Relaxed crystal structures

BaLa3As3S (P63/mmc), relaxed in r2SCAN:
{"group": "P6_3/mmc", "cell": {"a": 8.62, "c": 7.513}, "sites": [["Ba", "2c", "1/3", "2/3", 0.25], ["La", "6h", 0.8304, 0.6608, 0.25], ["As", "6g", 0.5, 0, 0], ["S", "2a", 0, 0, 0]]}

BaLa3As3S (P4/mmm), relaxed in r2SCAN:
{"group": "P4/mmm", "cell": {"a": 4.41, "c": 12.58}, "sites": [["Ba", "1a", 0, 0, 0], ["S", "1c", 0.5, 0.5, 0], ["La", "2h", 0.5, 0.5, 0.2533], ["As", "2g", 0, 0, 0.2577], ["La", "1b", 0, 0, 0.5], ["As", "1d", 0.5, 0.5, 0.5]]}

BaLa3As3S (P4/mmm), relaxed in r2SCAN:
{"group": "P4/mmm", "cell": {"a": 6.278, "c": 6.195}, "sites": [["Ba", "1a", 0, 0, 0], ["S", "1b", 0, 0, 0.5], ["La", "1c", 0.5, 0.5, 0], ["La", "2e", 0, 0.5, 0.5], ["As", "2f", 0, 0.5, 0], ["As", "1d", 0.5, 0.5, 0.5]]}

BaLa3As3S (P4/nmm), relaxed in r2SCAN:
{"group": "P4/nmm", "origin": 2, "cell": {"a": 4.418, "c": 125.285}, "sites": [["Ba", "2c", 0.25, 0.25, 0.0129], ["S", "2c", 0.25, 0.25, 0.0388], ["Ba", "2c", 0.25, 0.25, 0.0647], ["S", "2c", 0.25, 0.25, 0.0905], ["Ba", "2c", 0.25, 0.25, 0.1164], ["As", "2c", 0.25, 0.25, 0.1423], ["La", "2c", 0.25, 0.25, 0.1667], ["As", "2c", 0.25, 0.25, 0.1914], ["La", "2c", 0.25, 0.25, 0.2161], ["As", "2c", 0.25, 0.25, 0.2407], ["La", "2c", 0.25, 0.25, 0.2654], ["As", "2c", 0.25, 0.25, 0.2901], ["La", "2c", 0.25, 0.25, 0.3148], ["As", "2c", 0.25, 0.25, 0.3395], ["La", "2c", 0.25, 0.25, 0.3642], ["As", "2c", 0.25, 0.25, 0.3889], ["La", "2c", 0.25, 0.25, 0.4136], ["As", "2c", 0.25, 0.25, 0.4383], ["La", "2c", 0.25, 0.25, 0.463], ["As", "2c", 0.25, 0.25, 0.4877], ["La", "2c", 0.25, 0.25, 0.5123], ["As", "2c", 0.25, 0.25, 0.537], ["La", "2c", 0.25, 0.25, 0.5617], ["As", "2c", 0.25, 0.25, 0.5864], ["La", "2c", 0.25, 0.25, 0.6111], ["As", "2c", 0.25, 0.25, 0.6358], ["La", "2c", 0.25, 0.25, 0.6605], ["As", "2c", 0.25, 0.25, 0.6852], ["La", "2c", 0.25, 0.25, 0.7099], ["As", "2c", 0.25, 0.25, 0.7346], ["La", "2c", 0.25, 0.25, 0.7593], ["As", "2c", 0.25, 0.25, 0.784], ["La", "2c", 0.25, 0.25, 0.8087], ["As", "2c", 0.25, 0.25, 0.8334], ["La", "2c", 0.25, 0.25, 0.8581], ["S", "2c", 0.25, 0.25, 0.8828], ["Ba", "2c", 0.25, 0.25, 0.9093], ["S", "2c", 0.25, 0.25, 0.9352], ["Ba", "2c", 0.25, 0.25, 0.9611], ["S", "2c", 0.25, 0.25, 0.987]]}

BaLa3As3S (Pmmn), relaxed in r2SCAN:
{"group": "Pmmn", "origin": 2, "cell": {"a": 4.412, "b": 6.245, "c": 88.753}, "sites": [["Ba", "2a", 0.25, 0.25, 0.0129], ["S", "2b", 0.25, 0.75, 0.0133], ["Ba", "2a", 0.25, 0.25, 0.0652], ["S", "2b", 0.25, 0.75, 0.0658], ["Ba", "2a", 0.25, 0.25, 0.1172], ["S", "2b", 0.25, 0.75, 0.1192], ["La", "2a", 0.25, 0.25, 0.1679], ["As", "2b", 0.25, 0.75, 0.1675], ["La", "2a", 0.25, 0.25, 0.2171], ["As", "2b", 0.25, 0.75, 0.2169], ["La", "2a", 0.25, 0.25, 0.2663], ["As", "2b", 0.25, 0.75, 0.2662], ["La", "2a", 0.25, 0.25, 0.3155], ["As", "2b", 0.25, 0.75, 0.3155], ["La", "2a", 0.25, 0.25, 0.3647], ["As", "2b", 0.25, 0.75, 0.3647], ["La", "2a", 0.25, 0.25, 0.4139], ["As", "2b", 0.25, 0.75, 0.4139], ["La", "2a", 0.25, 0.25, 0.4631], ["As", "2b", 0.25, 0.75, 0.4631], ["La", "2a", 0.25, 0.25, 0.5123], ["As", "2b", 0.25, 0.75, 0.5123], ["La", "2a", 0.25, 0.25, 0.5615], ["As", "2b", 0.25, 0.75, 0.5615], ["La", "2a", 0.25, 0.25, 0.6107], ["As", "2b", 0.25, 0.75, 0.6107], ["La", "2a", 0.25, 0.25, 0.6599], ["As", "2b", 0.25, 0.75, 0.6599], ["La", "2a", 0.25, 0.25, 0.7091], ["As", "2b", 0.25, 0.75, 0.7091], ["La", "2a", 0.25, 0.25, 0.7583], ["As", "2b", 0.25, 0.75, 0.7582], ["La", "2a", 0.25, 0.25, 0.8075], ["As", "2b", 0.25, 0.75, 0.8073], ["La", "2a", 0.25, 0.25, 0.8567], ["As", "2b", 0.25, 0.75, 0.8559], ["Ba", "2a", 0.25, 0.25, 0.9082], ["S", "2b", 0.25, 0.75, 0.9092], ["Ba", "2a", 0.25, 0.25, 0.9606], ["S", "2b", 0.25, 0.75, 0.9611]]}

BaLa3As3S (P3m1), relaxed in r2SCAN:
{"group": "P3m1", "cell": {"a": 4.413, "c": 130.415}, "sites": [["S", "1a", 0, 0, 0], ["Ba", "1b", "1/3", "2/3", 0.0152], ["S", "1c", "2/3", "1/3", 0.0292], ["Ba", "1a", 0, 0, 0.0442], ["S", "1b", "1/3", "2/3", 0.0584], ["Ba", "1c", "2/3", "1/3", 0.0734], ["S", "1a", 0, 0, 0.0876], ["Ba", "1b", "1/3", "2/3", 0.1025], ["S", "1c", "2/3", "1/3", 0.1167], ["Ba", "1a", 0, 0, 0.1317], ["S", "1b", "1/3", "2/3", 0.1459], ["Ba", "1c", "2/3", "1/3", 0.1609], ["S", "1a", 0, 0, 0.175], ["Ba", "1b", "1/3", "2/3", 0.19], ["S", "1c", "2/3", "1/3", 0.2042], ["Ba", "1a", 0, 0, 0.2192], ["S", "1b", "1/3", "2/3", 0.2334], ["Ba", "1c", "2/3", "1/3", 0.2483], ["As", "1a", 0, 0, 0.2647], ["La", "1b", "1/3", "2/3", 0.2774], ["As", "1c", "2/3", "1/3", 0.2918], ["La", "1a", 0, 0, 0.305], ["As", "1b", "1/3", "2/3", 0.3189], ["La", "1c", "2/3", "1/3", 0.3324], ["As", "1a", 0, 0, 0.3462], ["La", "1b", "1/3", "2/3", 0.3597], ["As", "1c", "2/3", "1/3", 0.3734], ["La", "1a", 0, 0, 0.387], ["As", "1b", "1/3", "2/3", 0.4007], ["La", "1c", "2/3", "1/3", 0.4143], ["As", "1a", 0, 0, 0.428], ["La", "1b", "1/3", "2/3", 0.4416], ["As", "1c", "2/3", "1/3", 0.4553], ["La", "1a", 0, 0, 0.4689], ["As", "1b", "1/3", "2/3", 0.4826], ["La", "1c", "2/3", "1/3", 0.4962], ["As", "1a", 0, 0, 0.51], ["La", "1b", "1/3", "2/3", 0.5236], ["As", "1c", "2/3", "1/3", 0.5373], ["La", "1a", 0, 0, 0.5509], ["As", "1b", "1/3", "2/3", 0.5646], ["La", "1c", "2/3", "1/3", 0.5782], ["As", "1a", 0, 0, 0.5919], ["La", "1b", "1/3", "2/3", 0.6055], ["As", "1c", "2/3", "1/3", 0.6192], ["La", "1a", 0, 0, 0.6328], ["As", "1b", "1/3", "2/3", 0.6465], ["La", "1c", "2/3", "1/3", 0.6601], ["As", "1a", 0, 0, 0.6739], ["La", "1b", "1/3", "2/3", 0.6875], ["As", "1c", "2/3", "1/3", 0.7012], ["La", "1a", 0, 0, 0.7148], ["As", "1b", "1/3", "2/3", 0.7285], ["La", "1c", "2/3", "1/3", 0.7421], ["As", "1a", 0, 0, 0.7558], ["La", "1b", "1/3", "2/3", 0.7694], ["As", "1c", "2/3", "1/3", 0.7831], ["La", "1a", 0, 0, 0.7967], ["As", "1b", "1/3", "2/3", 0.8104], ["La", "1c", "2/3", "1/3", 0.824], ["As", "1a", 0, 0, 0.8377], ["La", "1b", "1/3", "2/3", 0.8513], ["As", "1c", "2/3", "1/3", 0.865], ["La", "1a", 0, 0, 0.8785], ["As", "1b", "1/3", "2/3", 0.8923], ["La", "1c", "2/3", "1/3", 0.9058], ["As", "1a", 0, 0, 0.9196], ["La", "1b", "1/3", "2/3", 0.933], ["As", "1c", "2/3", "1/3", 0.9469], ["La", "1a", 0, 0, 0.9601], ["As", "1b", "1/3", "2/3", 0.9743], ["La", "1c", "2/3", "1/3", 0.987]]}

BaLa3As3S (Cmcm), relaxed in r2SCAN:
{"group": "Cmcm", "cell": {"a": 4.361, "b": 50.301, "c": 4.446}, "sites": [["S", "4c", 0, 0.0359, 0.25], ["La", "4c", 0, 0.0959, 0.25], ["As", "4c", 0, 0.1575, 0.25], ["La", "4c", 0, 0.2192, 0.25], ["As", "4c", 0, 0.2807, 0.25], ["La", "4c", 0, 0.3423, 0.25], ["As", "4c", 0, 0.4033, 0.25], ["Ba", "4c", 0, 0.467, 0.25]]}

BaLa3As3S (P42/mcm), relaxed in r2SCAN:
{"group": "P4_2/mcm", "cell": {"a": 12.518, "c": 6.239}, "sites": [["Ba", "4i", 0.1239, 0.1239, 0], ["S", "4j", 0.1347, 0.1347, 0.5], ["La", "4i", 0.375, 0.375, 0], ["As", "4j", 0.375, 0.375, 0.5], ["As", "8n", 0.3812, 0.1245, 0], ["La", "8n", 0.3766, 0.8746, 0]]}

BaLa3As3S (P2/m), relaxed in r2SCAN:
{"group": "P2/m", "cell": {"a": 7.639, "b": 4.414, "c": 72.57, "beta": 92.02}, "sites": [["Ba", "1a", 0, 0, 0], ["Ba", "1e", 0.5, 0.5, 0], ["S", "2m", 0.6759, 0, 0.0263], ["S", "2n", 0.1749, 0.5, 0.0262], ["Ba", "2m", 0.3504, 0, 0.0524], ["Ba", "2n", 0.8511, 0.5, 0.0526], ["S", "2m", 0.0285, 0, 0.0789], ["S", "2n", 0.5238, 0.5, 0.0785], ["Ba", "2m", 0.7006, 0, 0.1047], ["Ba", "2n", 0.2024, 0.5, 0.105], ["S", "2m", 0.3783, 0, 0.1334], ["As", "2n", 0.8763, 0.5, 0.1333], ["La", "2m", 0.0507, 0, 0.1561], ["La", "2n", 0.5538, 0.5, 0.1562], ["As", "2m", 0.7247, 0, 0.1807], ["As", "2n", 0.2291, 0.5, 0.1808], ["La", "2m", 0.4017, 0, 0.2054], ["La", "2n", 0.9018, 0.5, 0.2053], ["As", "2m", 0.0759, 0, 0.2298], ["As", "2n", 0.5772, 0.5, 0.23], ["La", "2m", 0.7513, 0, 0.2545], ["La", "2n", 0.2515, 0.5, 0.2545], ["As", "2m", 0.426, 0, 0.279], ["As", "2n", 0.9265, 0.5, 0.279], ["La", "2m", 0.1011, 0, 0.3036], ["La", "2n", 0.6012, 0.5, 0.3036], ["As", "2m", 0.7759, 0, 0.3281], ["As", "2n", 0.2761, 0.5, 0.3281], ["La", "2m", 0.4508, 0, 0.3527], ["La", "2n", 0.9509, 0.5, 0.3527], ["As", "2m", 0.1256, 0, 0.3772], ["As", "2n", 0.6258, 0.5, 0.3772], ["La", "2m", 0.8005, 0, 0.4018], ["La", "2n", 0.3006, 0.5, 0.4018], ["As", "2m", 0.4754, 0, 0.4263], ["As", "2n", 0.9754, 0.5, 0.4263], ["La", "2m", 0.1503, 0, 0.4509], ["La", "2n", 0.6503, 0.5, 0.4509], ["As", "2m", 0.8251, 0, 0.4754], ["As", "2n", 0.3251, 0.5, 0.4754], ["La", "1g", 0.5, 0, 0.5], ["La", "1f", 0, 0.5, 0.5]]}

BaLa3As3S (P4/nmm), relaxed in r2SCAN:
{"group": "P4/nmm", "origin": 2, "cell": {"a": 4.415, "c": 25.082}, "sites": [["Ba", "2c", 0.25, 0.25, 0.0635], ["La", "2c", 0.25, 0.25, 0.3151], ["La", "2c", 0.25, 0.25, 0.5618], ["La", "2c", 0.25, 0.25, 0.8087], ["As", "2c", 0.25, 0.25, 0.1929], ["As", "2c", 0.25, 0.25, 0.4385], ["As", "2c", 0.25, 0.25, 0.6855], ["S", "2c", 0.25, 0.25, 0.9313]]}
